Relaxed structures: I4/mmm BaO2(001) on P2/c GdTaO4(001)

2 cells of BaO2(001) on 1 of GdTaO4(001), with [1-10] along [100]; the film is strained by +1.9% and −4.1% in the plane and +0.9% along its normal. The learned potential PET-MAD placed the film on the substrate, for up to three pairs of terminations. DFT then relaxed up to 6 Å on each side of the interface, with the rest of the substrate held and the rest of the film rigid, and the same atoms of each slab alone.

The interface (12 Ba, 7 Gd, 52 O and 7 Ta atoms), relaxed in r2SCAN+rVV10:
78
Lattice="5.141 0 0 0 5.4617 0 0 0 51.84" pbc="T T F"
O 0.25 2.74 6.806
O 3.376 5.14 6.989
Gd 1.882 1.294 7.906
Ta 4.482 3.945 7.853
O 0.667 5.08 8.603
O 3.162 2.975 8.943
O 0.49 2.45 9.409
O 3.096 0.409 9.673
Ta 4.282 1.624 10.498
Gd 1.693 4.163 10.488
O 0.291 0.396 11.296
O 2.929 2.407 11.712
O 0.17 3.023 11.916
O 2.782 5.005 12.338
Gd 1.393 1.283 13.121
Ta 3.963 3.785 13.121
O 0.004 5.005 13.904
O 2.629 3.068 14.399
O 4.988 2.394 14.488
O 2.472 0.457 14.983
Ta 3.654 1.676 15.766
Gd 1.083 4.179 15.766
O 4.835 0.457 16.548
O 2.32 2.394 17.043
O 4.678 3.068 17.133
O 2.163 5.005 17.628
Gd 0.774 1.283 18.41
Ta 3.344 3.785 18.41
O 4.526 5.005 19.193
O 2.005 3.04 19.63
O 4.38 2.397 19.828
O 1.874 0.417 20.278
Ta 3.037 1.645 21.061
Gd 0.47 4.182 21.069
O 4.141 0.388 21.947
O 1.702 2.502 22.156
O 4.165 2.962 22.526
O 1.49 5.087 23.048
Ta 2.84 3.889 23.621
Gd 0.222 1.301 23.82
O 4.077 4.915 24.535
O 2.12 2.561 24.665
O 4.785 1.913 26.139
O 2.042 4.898 26.485
Ba 4.632 4.662 27.117
Ba 2.169 2.044 27.192
O 4.76 1.873 27.633
O 2.037 4.811 27.97
O 4.661 4.718 29.847
O 2.117 2.045 29.85
Ba 4.682 2.004 30.598
Ba 2.097 4.759 30.57
O 2.103 2.018 31.329
O 4.673 4.748 31.329
O 4.674 2.018 33.274
O 2.103 4.749 33.274
Ba 2.103 2.019 34.02
Ba 4.674 4.75 34.02
O 4.673 2.018 34.767
O 2.103 4.748 34.767
O 2.103 2.018 36.711
O 4.674 4.749 36.711
Ba 4.674 2.019 37.458
Ba 2.103 4.75 37.458
O 2.103 2.018 38.204
O 4.673 4.748 38.204
O 4.674 2.018 40.148
O 2.103 4.749 40.148
Ba 2.102 2.015 40.883
Ba 4.673 4.746 40.883
O 4.672 2.019 41.629
O 2.102 4.75 41.629
O 2.101 2.012 43.551
O 4.671 4.743 43.551
Ba 4.673 2.007 44.288
Ba 2.102 4.738 44.288
O 2.102 2.008 45.046
O 4.673 4.739 45.046

The strained slab of I4/mmm BaO2(001) alone (12 Ba and 24 O atoms), relaxed in r2SCAN+rVV10:
36
Lattice="5.141 0 0 0 5.4617 0 0 0 32" pbc="T T F"
O 4.678 2.023 6.679
O 2.108 4.754 6.679
Ba 2.108 2.023 7.45
Ba 4.678 4.754 7.45
O 4.678 2.024 8.17
O 2.108 4.755 8.17
O 2.108 2.028 10.11
O 4.679 4.759 10.11
Ba 4.679 2.026 10.849
Ba 2.108 4.757 10.849
O 2.108 2.028 11.591
O 4.679 4.759 11.591
O 4.679 2.028 13.535
O 2.109 4.759 13.535
Ba 2.109 2.03 14.282
Ba 4.679 4.761 14.282
O 4.679 2.028 15.028
O 2.108 4.759 15.028
O 2.109 2.028 16.972
O 4.679 4.759 16.972
Ba 4.679 2.03 17.719
Ba 2.109 4.761 17.719
O 2.108 2.028 18.465
O 4.679 4.759 18.465
O 4.679 2.028 20.41
O 2.109 4.759 20.41
Ba 2.108 2.026 21.144
Ba 4.678 4.757 21.144
O 4.678 2.029 21.89
O 2.107 4.76 21.89
O 2.106 2.023 23.813
O 4.677 4.754 23.813
Ba 4.678 2.018 24.55
Ba 2.108 4.748 24.55
O 2.107 2.018 25.307
O 4.678 4.749 25.307
